Relaxed structures: P4/nmm WO3(001) on Fm-3m Mg2Ge(111)

3 cells of WO3(001) on 5 of Mg2Ge(111), with [110] along [1-21]; the film is strained by +3.6% and −0.3% in the plane and −1.7% along its normal. The learned potential PET-MAD placed the film on the substrate, for up to three pairs of terminations. DFT then relaxed up to 6 Å on each side of the interface, with the rest of the substrate held and the rest of the film rigid, and the same atoms of each slab alone.

The interface (35 Ge, 70 Mg, 108 O and 36 W atoms), relaxed in r2SCAN+rVV10:
249
Lattice="0 7.7679 0 -11.2121 -3.884 0 0 0 60.48" pbc="T T F"
Mg -6.728 -1.293 6.598
Mg -8.97 2.59 6.598
Mg -4.485 2.59 6.598
Mg -0.001 2.59 6.598
Mg -2.243 6.474 6.598
Ge -8.971 0 7.3
Ge -4.486 0 7.3
Ge -0.002 0 7.3
Ge -6.729 3.884 7.3
Ge -2.244 3.884 7.3
Mg -8.969 -2.589 8.299
Mg -6.726 1.295 8.299
Mg -2.242 1.295 8.299
Mg -4.484 5.179 8.299
Mg 0.001 5.179 8.299
Mg -8.968 0 10.097
Mg -4.484 0 10.097
Mg -11.211 3.884 10.097
Mg -6.726 3.884 10.097
Mg -2.241 3.884 10.097
Ge -8.97 -2.589 11.038
Ge -6.727 1.295 11.038
Ge -2.242 1.295 11.038
Ge -4.485 5.179 11.038
Ge 0 5.179 11.038
Mg -6.727 -1.295 11.938
Mg -8.97 2.589 11.938
Mg -4.485 2.589 11.938
Mg 0 2.589 11.938
Mg -2.242 6.473 11.938
Mg -8.97 -2.589 13.769
Mg -6.727 1.295 13.769
Mg -2.242 1.295 13.769
Mg -4.485 5.179 13.769
Mg 0 5.179 13.769
Ge -6.727 -1.295 14.684
Ge -8.97 2.589 14.684
Ge -4.485 2.589 14.684
Ge 0 2.589 14.684
Ge -2.242 6.473 14.684
Mg -8.97 0 15.6
Mg -4.485 0 15.6
Mg 0 0 15.6
Mg -6.727 3.884 15.6
Mg -2.242 3.884 15.6
Mg -6.727 -1.295 17.431
Mg -8.97 2.589 17.431
Mg -4.485 2.589 17.431
Mg 0 2.589 17.431
Mg -2.242 6.473 17.431
Ge -8.97 0 18.346
Ge -4.485 0 18.346
Ge 0 0 18.346
Ge -6.727 3.884 18.346
Ge -2.242 3.884 18.346
Mg -8.97 -2.589 19.262
Mg -6.727 1.295 19.262
Mg -2.242 1.295 19.262
Mg -4.485 5.179 19.262
Mg 0 5.179 19.262
Mg -8.97 0 21.092
Mg -4.485 0 21.092
Mg 0 0 21.092
Mg -6.727 3.884 21.092
Mg -2.242 3.884 21.092
Ge -8.97 -2.589 22.008
Ge -6.727 1.295 22.008
Ge -2.242 1.295 22.008
Ge -4.485 5.179 22.008
Ge 0 5.179 22.008
Mg -6.727 -1.295 22.923
Mg -8.97 2.589 22.923
Mg -4.485 2.589 22.923
Mg 0 2.589 22.923
Mg -2.242 6.473 22.923
Mg -8.97 -2.589 24.754
Mg -6.727 1.295 24.754
Mg -2.242 1.295 24.754
Mg -4.485 5.179 24.754
Mg 0 5.179 24.754
Ge -6.738 -1.306 25.627
Ge -4.486 2.579 25.629
Ge -11.195 -1.301 25.727
Ge -9.001 2.593 25.708
Ge -2.212 6.493 25.697
Mg -4.458 -0.056 26.471
Mg -6.777 3.827 26.506
Mg -2.201 3.934 26.573
Mg -8.989 0.07 26.678
Mg -11.2 3.88 26.723
Mg -6.883 -1.292 28.345
Mg -4.307 2.641 28.347
Mg -11.194 -1.265 28.607
Mg -2.324 6.729 28.709
Mg -8.844 2.759 28.788
Ge -4.828 0.223 29.093
Ge -6.419 4.052 29.141
Ge -2.362 4.06 29.208
Ge -8.721 0.118 29.417
Ge -0.014 0.031 29.51
Mg -11.178 1.276 30.124
Mg -4.467 5.307 30.264
O -3.636 -0.618 30.393
O -7.649 3.264 30.426
Mg -6.386 1.527 30.743
O -0.067 3.12 30.663
Mg -1.81 1.744 30.923
Mg -9.483 -2.257 31.021
O -5.738 -0.158 32.044
O -5.664 3.084 32.086
O -7.394 -2.367 32.215
O -11.097 1.486 32.187
O -3.505 1.502 32.152
O -9.453 3.765 32.347
O -4.112 5.3 32.282
W -3.822 -0.473 32.414
O -7.745 1.473 32.416
W -7.583 3.452 32.441
O -1.966 7.071 32.447
O -9.412 -0.75 32.512
O -0.378 1.453 32.528
W -0.107 3.455 32.55
O -2.002 3.615 32.478
W -7.555 -0.461 32.632
W -3.847 3.398 32.639
W -0.121 7.299 32.625
O -3.916 -0.477 34.258
O -7.511 3.445 34.291
O -7.426 -0.498 34.365
O -3.955 3.368 34.364
O -0.085 3.49 34.395
O -0.055 7.17 34.372
W -3.844 -0.661 36.217
W -7.578 3.224 36.219
O -7.546 -2.428 36.328
O -9.421 -0.452 36.312
O -1.947 -0.452 36.312
O -5.682 -0.446 36.299
O -7.556 1.455 36.275
O -3.808 1.456 36.328
O -0.081 1.455 36.275
W -0.102 3.22 36.251
O -9.419 3.438 36.299
O -5.684 3.432 36.312
O -1.944 3.438 36.299
O -3.819 5.339 36.275
O -0.071 5.34 36.328
W -7.59 -0.672 36.504
W -3.852 3.212 36.504
W -0.115 7.096 36.504
O -3.805 -0.504 38.182
O -7.542 3.38 38.182
O -0.068 3.38 38.182
O -7.545 -0.504 38.276
O -3.807 3.38 38.276
O -0.07 7.264 38.276
W -3.852 -0.673 39.953
W -7.589 3.211 39.953
W -0.115 3.211 39.953
O -7.556 1.455 40.128
O -0.081 1.455 40.128
O -3.819 5.339 40.128
O -7.546 -2.428 40.181
O -9.421 -0.452 40.166
O -1.947 -0.452 40.166
O -5.682 -0.446 40.152
O -3.808 1.456 40.181
O -9.419 3.438 40.152
O -5.684 3.432 40.166
O -1.944 3.438 40.152
O -0.071 5.34 40.181
W -7.59 -0.672 40.357
W -3.852 3.212 40.357
W -0.115 7.096 40.357
O -3.805 -0.504 42.035
O -7.542 3.38 42.035
O -0.068 3.38 42.035
O -7.545 -0.504 42.129
O -3.807 3.38 42.129
O -0.07 7.264 42.129
W -3.852 -0.673 43.806
W -7.589 3.211 43.806
W -0.115 3.211 43.806
O -7.546 -2.428 44.035
O -9.421 -0.452 44.019
O -1.947 -0.452 44.019
O -5.682 -0.446 44.006
O -7.556 1.455 43.981
O -3.808 1.456 44.035
O -0.081 1.455 43.981
O -9.419 3.438 44.006
O -5.684 3.432 44.019
O -1.944 3.438 44.006
O -3.819 5.339 43.981
O -0.071 5.34 44.035
W -7.59 -0.672 44.21
W -3.852 3.212 44.21
W -0.115 7.096 44.21
O -3.805 -0.504 45.888
O -7.542 3.38 45.888
O -0.068 3.38 45.888
O -7.545 -0.504 45.982
O -3.807 3.38 45.982
O -0.07 7.264 45.982
W -3.852 -0.673 47.659
W -7.589 3.211 47.659
W -0.115 3.211 47.659
O -7.556 1.455 47.834
O -0.081 1.455 47.834
O -3.819 5.339 47.834
O -7.546 -2.428 47.888
O -9.421 -0.452 47.872
O -1.947 -0.452 47.872
O -5.682 -0.446 47.859
O -3.808 1.456 47.888
O -9.419 3.438 47.859
O -5.684 3.432 47.872
O -1.944 3.438 47.859
O -0.071 5.34 47.888
W -7.59 -0.672 48.063
W -3.852 3.212 48.063
W -0.115 7.096 48.063
O -7.54 -0.496 49.829
O -3.797 -0.486 49.821
O -7.534 3.398 49.821
O -3.803 3.388 49.829
O -0.06 3.398 49.821
O -0.066 7.272 49.829
W -3.792 -0.582 51.543
W -7.529 3.302 51.543
W -0.054 3.302 51.543
O -7.538 -2.413 51.939
O -9.447 -0.391 51.944
O -5.617 -0.409 51.941
O -1.973 -0.392 51.944
O -7.523 1.544 51.87
O -3.8 1.471 51.939
O -0.049 1.544 51.87
O -9.355 3.475 51.941
O -5.71 3.493 51.944
O -1.88 3.475 51.941
O -3.786 5.428 51.87
O -0.063 5.355 51.939
W -7.53 -0.607 52.151
W -3.793 3.277 52.151
W -0.055 7.161 52.151
O -7.532 -0.469 53.832
O -3.794 3.415 53.832
O -0.057 7.299 53.832

The strained slab of P4/nmm WO3(001) alone (108 O and 36 W atoms), relaxed in r2SCAN+rVV10:
144
Lattice="0 7.7679 0 -11.2121 -3.884 0 0 0 38.4" pbc="T T F"
O -3.808 -0.394 7.52
O -7.536 3.389 7.505
O -0.081 3.389 7.505
W -3.809 -0.233 9.201
W -7.545 3.224 9.186
W -0.073 3.224 9.186
O -9.367 -0.451 9.396
O -5.727 -0.42 9.41
O -1.888 -0.423 9.407
O -7.556 1.414 9.377
O -0.06 1.414 9.377
O -3.807 1.574 9.397
O -9.461 3.436 9.398
O -5.624 3.408 9.403
O -1.991 3.41 9.406
O -7.533 -2.389 9.495
O -3.808 5.375 9.499
O -0.081 5.379 9.494
W -7.546 -0.626 9.798
W -3.809 3.613 9.807
W -0.071 7.142 9.798
O -3.808 -0.465 11.436
O -7.546 3.384 11.43
O -0.07 3.384 11.43
O -7.553 -0.51 11.53
O -3.811 3.482 11.538
O -0.069 7.257 11.53
W -3.854 -0.652 13.195
W -7.591 3.231 13.191
W -0.116 3.231 13.191
O -9.426 -0.435 13.438
O -5.686 -0.429 13.425
O -1.951 -0.435 13.438
O -7.56 1.471 13.4
O -0.086 1.472 13.4
O -5.688 3.449 13.438
O -9.423 3.455 13.425
O -1.948 3.455 13.425
O -3.823 5.356 13.4
O -7.55 -2.411 13.454
O -3.812 1.473 13.454
O -0.075 5.357 13.454
W -7.594 -0.655 13.629
W -3.856 3.229 13.629
W -0.119 7.113 13.629
O -3.809 -0.487 15.307
O -7.546 3.397 15.307
O -0.072 3.397 15.307
O -7.549 -0.487 15.402
O -3.811 3.397 15.402
O -0.074 7.28 15.402
W -3.856 -0.656 17.078
W -7.593 3.227 17.078
W -0.119 3.227 17.078
O -7.55 -2.411 17.307
O -9.426 -0.435 17.291
O -5.686 -0.429 17.278
O -1.951 -0.435 17.291
O -7.56 1.471 17.253
O -3.812 1.473 17.307
O -0.086 1.472 17.253
O -5.688 3.449 17.291
O -9.423 3.455 17.278
O -1.948 3.455 17.278
O -3.823 5.356 17.253
O -0.075 5.357 17.307
W -7.594 -0.655 17.482
W -3.856 3.229 17.482
W -0.119 7.113 17.482
O -3.809 -0.487 19.16
O -7.546 3.397 19.16
O -0.072 3.397 19.16
O -7.549 -0.487 19.255
O -3.811 3.397 19.255
O -0.074 7.28 19.255
W -3.856 -0.656 20.931
W -7.593 3.227 20.931
W -0.119 3.227 20.931
O -9.426 -0.435 21.144
O -5.686 -0.429 21.131
O -1.951 -0.435 21.144
O -7.56 1.471 21.106
O -0.086 1.472 21.106
O -5.688 3.449 21.144
O -9.423 3.455 21.131
O -1.948 3.455 21.131
O -3.823 5.356 21.106
O -7.55 -2.411 21.16
O -3.812 1.473 21.16
O -0.075 5.357 21.16
W -7.594 -0.655 21.335
W -3.856 3.229 21.335
W -0.119 7.113 21.335
O -3.809 -0.487 23.013
O -7.546 3.397 23.013
O -0.072 3.397 23.013
O -7.549 -0.487 23.108
O -3.811 3.397 23.108
O -0.074 7.28 23.108
W -3.856 -0.656 24.785
W -7.593 3.227 24.785
W -0.119 3.227 24.785
O -7.55 -2.411 25.013
O -9.426 -0.435 24.997
O -5.686 -0.429 24.984
O -1.951 -0.435 24.997
O -7.56 1.471 24.959
O -3.812 1.473 25.013
O -0.086 1.472 24.959
O -5.688 3.449 24.997
O -9.423 3.455 24.984
O -1.948 3.455 24.984
O -3.823 5.356 24.959
O -0.075 5.357 25.013
W -7.594 -0.655 25.189
W -3.856 3.229 25.189
W -0.119 7.113 25.189
O -3.801 -0.469 26.946
O -7.539 3.415 26.946
O -0.064 3.415 26.946
O -7.544 -0.479 26.954
O -3.807 3.405 26.954
O -0.07 7.288 26.954
W -3.796 -0.565 28.668
W -7.533 3.319 28.668
W -0.059 3.319 28.668
O -7.528 1.561 28.996
O -0.053 1.561 28.996
O -3.79 5.445 28.996
O -7.542 -2.396 29.064
O -9.452 -0.375 29.069
O -5.622 -0.393 29.066
O -1.977 -0.375 29.069
O -3.804 1.488 29.064
O -9.359 3.491 29.066
O -5.714 3.509 29.069
O -1.884 3.491 29.066
O -0.067 5.372 29.064
W -7.534 -0.59 29.276
W -3.797 3.294 29.276
W -0.059 7.178 29.276
O -7.536 -0.453 30.958
O -3.798 3.431 30.958
O -0.061 7.315 30.958
